Relaxed structures: Ge0.9375Sn0.0625/Si0.375Ge0.625 on Si0.375Ge0.625(001)

Each layer is strained to the substrate's lattice, and an alloy is one quasirandom cell.

A superlattice of the two layers (Ge74Si20Sn2), relaxed in r2SCAN:
96
Lattice="7.8743 0 0 0 7.8743 0 0 0 34.1057" pbc="T T T"
Ge 7.853 3.939 0.728
Ge 3.955 3.971 0.702
Ge 3.937 7.837 0.737
Ge 7.871 7.868 0.763
Ge 1.975 3.94 2.118
Ge 5.895 3.955 2.182
Ge 1.976 7.868 2.187
Ge 5.895 7.854 2.192
Ge 1.987 1.999 3.572
Ge 5.885 1.97 3.603
Ge 1.966 5.872 3.594
Ge 5.903 5.901 3.652
Ge 0.015 1.991 4.99
Ge 3.919 1.989 5.054
Ge 0.02 5.881 5.061
Ge 3.911 5.88 5.064
Ge 0.078 0.031 6.407
Ge 3.847 0 6.451
Ge 3.935 3.932 6.545
Ge 7.874 3.902 6.502
Ge 1.942 0.028 7.947
Sn 5.919 0.019 7.969
Ge 1.947 3.915 7.965
Ge 5.925 3.905 7.976
Ge 1.885 5.911 9.35
Ge 1.965 1.971 9.449
Ge 6.002 5.809 9.449
Ge 5.9 2.052 9.545
Ge 0.021 1.99 10.933
Ge 3.91 1.995 10.948
Ge 0.032 5.886 10.921
Sn 3.917 5.891 10.927
Ge 0.004 0.002 12.352
Ge 3.938 0.09 12.442
Ge 0.035 3.938 12.397
Ge 3.906 3.858 12.49
Ge 1.949 0.019 13.838
Ge 5.93 0.026 13.832
Ge 5.929 3.918 13.838
Ge 1.947 3.921 13.906
Ge 5.909 5.911 15.245
Ge 1.94 1.949 15.32
Ge 5.939 1.969 15.302
Ge 1.968 5.928 15.287
Ge 3.942 1.959 16.717
Ge 3.956 5.919 16.708
Ge 7.859 5.919 16.714
Ge 7.873 1.959 16.779
Si 3.943 3.942 18.073
Si 7.873 3.958 18.099
Si 3.969 7.873 18.11
Si 7.847 7.857 18.137
Si 5.901 0.014 19.479
Ge 5.901 3.923 19.465
Ge 1.979 3.978 19.457
Ge 1.979 7.838 19.476
Si 5.907 1.947 20.836
Ge 1.969 1.979 20.86
Si 1.999 5.899 20.895
Ge 5.878 5.93 20.881
Ge 3.972 1.971 22.245
Ge 7.84 1.972 22.254
Ge 0.028 5.902 22.269
Si 3.915 5.902 22.266
Ge 0.007 0.006 23.69
Ge 7.849 3.933 23.712
Ge 3.964 3.958 23.672
Ge 3.932 7.853 23.652
Ge 1.983 0.03 25.116
Ge 1.983 3.909 25.115
Si 5.893 3.944 25.09
Ge 5.894 7.867 25.09
Si 2 1.967 26.52
Ge 5.875 1.997 26.491
Ge 1.995 5.909 26.527
Ge 5.877 5.876 26.498
Ge 0.025 1.971 27.896
Si 3.916 1.971 27.893
Si 3.948 5.904 27.917
Ge 7.861 5.904 27.922
Si 3.963 0.006 29.236
Si 3.933 3.933 29.23
Si 7.85 0.003 29.286
Si 0.005 3.935 29.281
Si 5.893 0.028 30.615
Ge 5.893 3.906 30.626
Ge 1.982 3.966 30.639
Ge 1.981 7.845 30.622
Si 5.897 1.935 32.003
Ge 1.974 1.962 32.035
Si 1.999 5.911 32.047
Ge 5.875 5.938 32.009
Ge 3.973 1.955 33.427
Ge 7.836 1.954 33.416
Ge 0.017 5.916 33.408
Si 3.922 5.916 33.411
